Relaxed structures: Pm-3m YB6(111) on P63/mmc Na3P(10-10)

3 cells of YB6(111) on 2 of Na3P(10-10), with [11-2] along [1-210]; the film is strained by +0.8% and −2.1% in the plane and +0.9% along its normal. The learned potential PET-MAD placed the film on the substrate, for up to three pairs of terminations. DFT then relaxed up to 6 Å on each side of the interface, with the rest of the substrate held and the rest of the film rigid, and the same atoms of each slab alone.

The interface (90 B, 72 Na, 24 P and 15 Y atoms), relaxed in r2SCAN+rVV10:
201
Lattice="-9.7981 0 0 -4.8991 -8.7345 0 0 0 50.4" pbc="T T F"
Na -9.796 -2.181 6.866
Na -4.897 -2.181 6.866
Na -12.247 -8.092 8.241
Na -7.348 -8.092 8.241
Na -12.249 -5.021 8.241
Na -7.35 -5.021 8.241
P -7.348 -2.189 8.319
P -2.448 -2.189 8.319
P -9.799 -6.554 9.512
P -4.899 -6.554 9.512
Na -9.804 -3.663 9.682
Na -4.905 -3.663 9.682
Na -9.798 -0.711 9.689
Na -4.899 -0.711 9.689
Na -12.247 -6.56 11.015
Na -7.348 -6.56 11.015
Na -7.351 -2.198 11.114
Na -2.451 -2.198 11.114
Na -9.798 -8.022 12.482
Na -4.899 -8.022 12.482
Na -9.798 -5.08 12.482
Na -4.899 -5.08 12.482
P -9.798 -2.184 12.482
P -4.899 -2.184 12.482
P -12.248 -6.551 13.896
P -7.349 -6.551 13.896
Na -7.349 -3.655 13.896
Na -2.45 -3.655 13.896
Na -7.349 -0.713 13.896
Na -2.45 -0.713 13.896
Na -9.798 -6.551 15.31
Na -4.899 -6.551 15.31
Na -9.798 -2.184 15.31
Na -4.899 -2.184 15.31
Na -12.248 -8.022 16.724
Na -7.349 -8.022 16.724
Na -12.248 -5.08 16.724
Na -7.349 -5.08 16.724
P -7.349 -2.184 16.724
P -2.45 -2.184 16.724
P -9.798 -6.551 18.139
P -4.899 -6.551 18.139
Na -9.798 -3.655 18.139
Na -4.899 -3.655 18.139
Na -9.798 -0.713 18.139
Na -4.899 -0.713 18.139
Na -12.248 -6.551 19.553
Na -7.349 -6.551 19.553
Na -7.349 -2.184 19.553
Na -2.45 -2.184 19.553
Na -9.798 -8.022 20.967
Na -4.899 -8.022 20.967
Na -9.798 -5.08 20.967
Na -4.899 -5.08 20.967
P -9.798 -2.184 20.967
P -4.899 -2.184 20.967
P -12.248 -6.551 22.381
P -7.349 -6.551 22.381
Na -7.349 -3.655 22.381
Na -2.45 -3.655 22.381
Na -7.349 -0.713 22.381
Na -2.45 -0.713 22.381
Na -9.798 -6.551 23.796
Na -4.899 -6.551 23.796
Na -9.798 -2.184 23.796
Na -4.899 -2.184 23.796
Na -12.248 -8.022 25.21
Na -7.349 -8.022 25.21
Na -12.248 -5.08 25.21
Na -7.349 -5.08 25.21
P -7.349 -2.184 25.21
P -2.45 -2.184 25.21
Na -9.816 -3.574 26.471
P -9.802 -6.572 26.625
P -4.85 -6.476 26.596
Na -4.902 -3.626 26.562
Na -4.932 -0.711 26.654
Na -9.73 -0.569 26.971
Na -7.37 -2.26 28.045
Na -2.42 -2.26 28.002
Na -7.22 -6.952 28.053
Na -12.263 -6.533 28.104
Na -9.422 -5.083 29.012
Na -5.057 -5.184 29.282
P -4.918 -2.245 29.311
P -9.782 -2.342 29.501
Na -9.734 -8.101 29.6
P -7.711 -6.557 30.797
Na -2.69 -3.253 30.843
Na -1.829 -0.514 30.764
Na -8.03 -0.306 30.754
Na -7.077 -3.675 30.877
P -12.418 -5.919 31.696
Na -9.861 -4.367 31.785
Na -5.205 -6.879 31.875
Na -5.054 -1.357 31.909
B -11.092 -6.445 33.136
B -12.635 -7.313 33.175
B -11.169 -8.099 33.302
B -1.389 -2.24 33.428
B -2.778 -1.396 33.397
B -1.329 -0.617 33.431
B -6.235 -5.059 33.532
B -7.662 -4.27 33.516
B -6.274 -3.458 33.481
Y -8.258 -7.077 33.588
Y -3.627 -4.224 34.063
Y -8.462 -1.545 34.125
B -10.562 -5.268 34.232
B -5.614 -8.096 34.264
B -4.083 -7.227 34.284
B -5.603 -6.342 34.309
B -9.059 -4.343 34.3
B -10.572 -3.496 34.264
B -5.627 -2.219 34.293
B -4.127 -1.366 34.308
B -5.661 -0.473 34.324
B -4.615 -8.116 35.703
B -6.129 -7.247 35.717
B -4.624 -6.375 35.74
B -9.583 -5.259 35.694
B -11.089 -4.377 35.688
B -9.595 -3.499 35.735
B -4.652 -2.26 35.747
B -6.153 -1.399 35.74
B -4.644 -0.512 35.742
Y -11.621 -7.253 35.967
Y -1.939 -1.4 36.095
Y -6.809 -4.271 36.202
B -8.931 -8.107 36.722
B -7.425 -7.241 36.717
B -8.936 -6.379 36.694
B -4.06 -5.199 36.723
B -2.555 -4.336 36.712
B -4.057 -3.439 36.717
B -8.97 -2.325 36.712
B -7.446 -1.431 36.726
B -8.957 -0.561 36.696
B -7.947 -8.1 38.143
B -9.452 -7.233 38.131
B -7.957 -6.356 38.131
B -3.061 -5.192 38.139
B -4.563 -4.318 38.132
B -3.054 -3.45 38.137
B -7.969 -2.292 38.139
B -9.473 -1.415 38.12
B -7.971 -0.545 38.132
Y -5.205 -7.239 38.649
Y -10.104 -4.327 38.649
Y -5.205 -1.416 38.649
B -12.248 -8.105 39.103
B -10.756 -7.239 39.117
B -12.246 -6.367 39.103
B -7.349 -5.194 39.103
B -5.857 -4.327 39.117
B -7.347 -3.456 39.103
B -2.45 -2.282 39.103
B -0.958 -1.416 39.117
B -2.448 -0.544 39.103
B -11.257 -8.116 40.52
B -12.764 -7.233 40.512
B -11.254 -6.359 40.519
B -6.358 -5.205 40.52
B -7.865 -4.322 40.512
B -6.355 -3.448 40.519
B -1.459 -2.293 40.52
B -2.966 -1.41 40.512
B -1.456 -0.536 40.519
Y -8.463 -7.239 40.975
Y -3.564 -4.328 40.975
Y -8.463 -1.416 40.975
B -5.741 -8.101 41.462
B -4.264 -7.235 41.477
B -5.745 -6.376 41.463
B -10.64 -5.19 41.462
B -9.163 -4.324 41.477
B -10.645 -3.464 41.463
B -5.741 -2.278 41.462
B -4.264 -1.412 41.477
B -5.745 -0.553 41.463
B -4.771 -8.087 42.927
B -6.25 -7.24 42.91
B -4.778 -6.385 42.928
B -9.669 -5.175 42.927
B -11.149 -4.328 42.91
B -9.677 -3.474 42.928
B -4.771 -2.264 42.927
B -6.25 -1.417 42.91
B -4.778 -0.562 42.928
Y -11.751 -7.235 43.076
Y -6.852 -4.324 43.076
Y -1.953 -1.412 43.076
B -9.037 -8.033 43.673
B -7.65 -7.244 43.665
B -9.03 -6.438 43.669
B -4.138 -5.122 43.673
B -2.751 -4.333 43.665
B -4.13 -3.527 43.669
B -9.037 -2.21 43.673
B -7.65 -1.421 43.665
B -9.03 -0.615 43.669

The strained slab of Pm-3m YB6(111) alone (90 B and 15 Y atoms), relaxed in r2SCAN+rVV10:
105
Lattice="-9.7981 0 0 -4.8991 -8.7345 0 0 0 24" pbc="T T F"
B -11.139 -8.014 6.845
B -11.133 -6.417 6.832
B -6.24 -5.102 6.845
B -6.234 -3.505 6.832
B -1.341 -2.191 6.845
B -1.335 -0.594 6.832
B -12.534 -7.207 6.866
B -7.635 -4.295 6.866
B -2.736 -1.384 6.866
Y -8.456 -7.245 7.461
Y -3.557 -4.333 7.461
Y -8.456 -1.421 7.461
B -5.609 -8.078 7.636
B -5.618 -6.357 7.647
B -10.508 -5.166 7.636
B -10.517 -3.445 7.647
B -5.609 -2.255 7.636
B -5.618 -0.533 7.647
B -4.115 -7.216 7.681
B -9.014 -4.304 7.681
B -4.115 -1.393 7.681
B -4.651 -8.095 9.112
B -6.148 -7.228 9.086
B -4.651 -6.351 9.115
B -9.55 -5.183 9.112
B -11.047 -4.316 9.086
B -9.55 -3.439 9.115
B -4.651 -2.272 9.112
B -6.148 -1.405 9.086
B -4.651 -0.528 9.115
Y -11.705 -7.201 9.584
Y -6.806 -4.29 9.584
Y -1.907 -1.378 9.584
B -8.945 -8.1 10.088
B -7.434 -7.227 10.086
B -8.945 -6.348 10.087
B -4.046 -5.189 10.088
B -2.535 -4.315 10.086
B -4.046 -3.437 10.087
B -8.945 -2.277 10.088
B -7.434 -1.404 10.086
B -8.945 -0.525 10.087
B -7.946 -8.092 11.509
B -9.446 -7.223 11.502
B -7.946 -6.352 11.507
B -3.047 -5.181 11.509
B -4.548 -4.312 11.502
B -3.047 -3.441 11.507
B -7.946 -2.269 11.509
B -9.446 -1.401 11.502
B -7.946 -0.529 11.507
Y -5.192 -7.226 12.011
Y -10.091 -4.315 12.011
Y -5.192 -1.403 12.011
B -12.235 -8.093 12.465
B -10.743 -7.227 12.478
B -12.233 -6.355 12.465
B -7.336 -5.181 12.465
B -5.844 -4.315 12.478
B -7.334 -3.444 12.465
B -2.437 -2.27 12.465
B -0.945 -1.404 12.478
B -2.435 -0.532 12.465
B -11.244 -8.104 13.882
B -12.751 -7.221 13.874
B -11.241 -6.347 13.881
B -6.345 -5.192 13.882
B -7.852 -4.31 13.874
B -6.342 -3.436 13.881
B -1.446 -2.281 13.882
B -2.953 -1.398 13.874
B -1.443 -0.524 13.881
Y -8.45 -7.227 14.337
Y -3.551 -4.316 14.337
Y -8.45 -1.404 14.337
B -5.728 -8.089 14.824
B -4.251 -7.223 14.839
B -5.732 -6.364 14.825
B -10.627 -5.178 14.824
B -9.15 -4.311 14.839
B -10.631 -3.452 14.825
B -5.728 -2.266 14.824
B -4.251 -1.4 14.839
B -5.732 -0.54 14.825
B -4.757 -8.075 16.289
B -6.237 -7.228 16.272
B -4.765 -6.373 16.29
B -9.656 -5.163 16.289
B -11.136 -4.316 16.272
B -9.664 -3.462 16.29
B -4.757 -2.252 16.289
B -6.237 -1.405 16.272
B -4.765 -0.55 16.29
Y -11.738 -7.223 16.438
Y -6.839 -4.311 16.438
Y -1.94 -1.4 16.438
B -9.024 -8.021 17.035
B -7.637 -7.232 17.027
B -9.016 -6.426 17.031
B -4.125 -5.11 17.035
B -2.738 -4.321 17.027
B -4.117 -3.515 17.031
B -9.024 -2.198 17.035
B -7.637 -1.409 17.027
B -9.016 -0.603 17.031
